Relaxed structures from a DFT study of Ag at the coincidence interface of Cu(111) with N-terminated WC-type TaN(0001)

They can include metastable forms and reference structures, such as a clean host or a free molecule. Learned potentials proposed many of the starting structures, and made any amorphous part.

A slab (Cu84N36Ta27), relaxed in r2SCAN with the first 30 atoms held:
147
Lattice="7.5849 4.3791 0 -7.5849 4.3791 0 0 0 35.15" pbc="T T F"
Ta 0.838 1.462 13.418
Ta -1.683 2.925 13.418
Ta 3.374 2.925 13.418
Ta -4.218 4.389 13.418
Ta 0.839 4.39 13.418
Ta 5.895 4.39 13.418
Ta -1.69 5.841 13.418
Ta 3.366 5.841 13.418
Ta 0.846 7.304 13.418
N -3.373 2.926 14.565
N 1.684 2.925 14.565
N -0.845 7.305 14.565
N -0.845 1.466 14.683
N -5.901 4.385 14.675
N -0.845 4.385 14.675
N 4.212 4.385 14.675
N -3.373 5.845 14.683
N 1.684 5.845 14.683
Cu 0.448 0.782 16.236
Cu -0.899 2.927 16.236
Cu 4.157 2.927 16.236
Cu -4.612 5.067 16.236
Cu 0.445 5.067 16.236
Cu 5.502 5.067 16.236
Cu -2.08 5.161 16.236
Cu 2.977 5.161 16.236
Cu 1.629 7.306 16.236
Cu -3.373 2.926 16.441
Cu 1.684 2.925 16.441
Cu -0.845 7.305 16.441
N -0.844 1.464 6.496
N -3.372 2.924 6.496
N 1.685 2.924 6.496
N -5.9 4.383 6.496
N -0.844 4.383 6.496
N 4.213 4.383 6.496
N -3.372 5.843 6.496
N 1.685 5.843 6.495
N -0.844 7.303 6.496
Ta 0.84 1.467 7.539
Ta -1.688 2.927 7.539
Ta 3.369 2.927 7.539
Ta -4.216 4.386 7.539
Ta 0.84 4.386 7.539
Ta 5.897 4.386 7.539
Ta -1.688 5.846 7.539
Ta 3.369 5.846 7.539
Ta 0.84 7.306 7.539
N -0.845 1.466 9.103
N -3.373 2.926 9.104
N 1.683 2.926 9.104
N -5.902 4.386 9.103
N -0.845 4.386 9.103
N 4.212 4.386 9.103
N -3.373 5.845 9.103
N 1.683 5.845 9.103
N -0.845 7.305 9.104
Ta 0.841 1.466 10.509
Ta -1.688 2.926 10.509
Ta 3.369 2.926 10.509
Ta -4.216 4.385 10.509
Ta 0.841 4.385 10.509
Ta 5.897 4.385 10.509
Ta -1.687 5.845 10.509
Ta 3.369 5.845 10.509
Ta 0.84 7.305 10.509
N -0.845 1.466 11.931
N -3.373 2.926 11.925
N 1.684 2.926 11.925
N -5.901 4.385 11.93
N -0.845 4.385 11.93
N 4.212 4.385 11.93
N -3.373 5.845 11.931
N 1.684 5.845 11.931
N -0.845 7.305 11.925
Cu -5.905 4.385 18.298
Cu -0.848 4.386 18.298
Cu 4.209 4.385 18.298
Cu -2.106 2.176 18.366
Cu 0.395 2.201 18.365
Cu 2.951 2.176 18.367
Cu -3.361 4.402 18.365
Cu 1.695 4.402 18.365
Cu 6.752 4.402 18.366
Cu -2.133 6.58 18.365
Cu 0.422 6.555 18.366
Cu 2.924 6.58 18.365
Cu -0.851 1.468 20.435
Cu 1.675 1.46 20.412
Cu -4.647 3.662 20.411
Cu -2.108 3.658 20.412
Cu 0.409 3.662 20.411
Cu 2.949 3.658 20.412
Cu 5.466 3.662 20.411
Cu -3.379 5.847 20.436
Cu -0.854 5.839 20.412
Cu 1.678 5.847 20.435
Cu 4.203 5.839 20.412
Cu 0.421 8.037 20.412
Cu 0.413 0.738 22.487
Cu -3.38 2.928 22.474
Cu -0.851 2.931 22.487
Cu 1.677 2.928 22.474
Cu 4.205 2.93 22.487
Cu -4.646 5.117 22.487
Cu -2.115 5.117 22.487
Cu 0.411 5.117 22.487
Cu 2.942 5.117 22.487
Cu 5.467 5.117 22.487
Cu -0.851 7.307 22.474
Cu 1.677 7.31 22.487
Cu -2.118 2.2 24.549
Cu 0.412 2.2 24.549
Cu 2.939 2.2 24.549
Cu -3.382 4.388 24.549
Cu 1.675 4.388 24.549
Cu 6.732 4.388 24.549
Cu -2.116 6.58 24.549
Cu 0.41 6.579 24.549
Cu 2.94 6.58 24.549
Cu -5.91 4.389 24.551
Cu -0.853 4.389 24.551
Cu 4.203 4.389 24.551
Cu -0.853 1.472 26.608
Cu 1.675 1.471 26.61
Cu -4.645 3.661 26.61
Cu -2.117 3.661 26.61
Cu 0.411 3.661 26.61
Cu 2.939 3.661 26.61
Cu 5.468 3.661 26.61
Cu -3.381 5.851 26.608
Cu -0.853 5.851 26.61
Cu 1.676 5.851 26.608
Cu 4.204 5.851 26.61
Cu 0.411 8.04 26.61
Cu 0.409 0.741 28.651
Cu -3.383 2.931 28.651
Cu -0.855 2.931 28.651
Cu 1.674 2.931 28.651
Cu 4.202 2.931 28.651
Cu -4.647 5.12 28.651
Cu -2.119 5.12 28.651
Cu 0.409 5.12 28.651
Cu 2.938 5.12 28.651
Cu 5.466 5.12 28.651
Cu -0.855 7.31 28.651
Cu 1.673 7.31 28.651
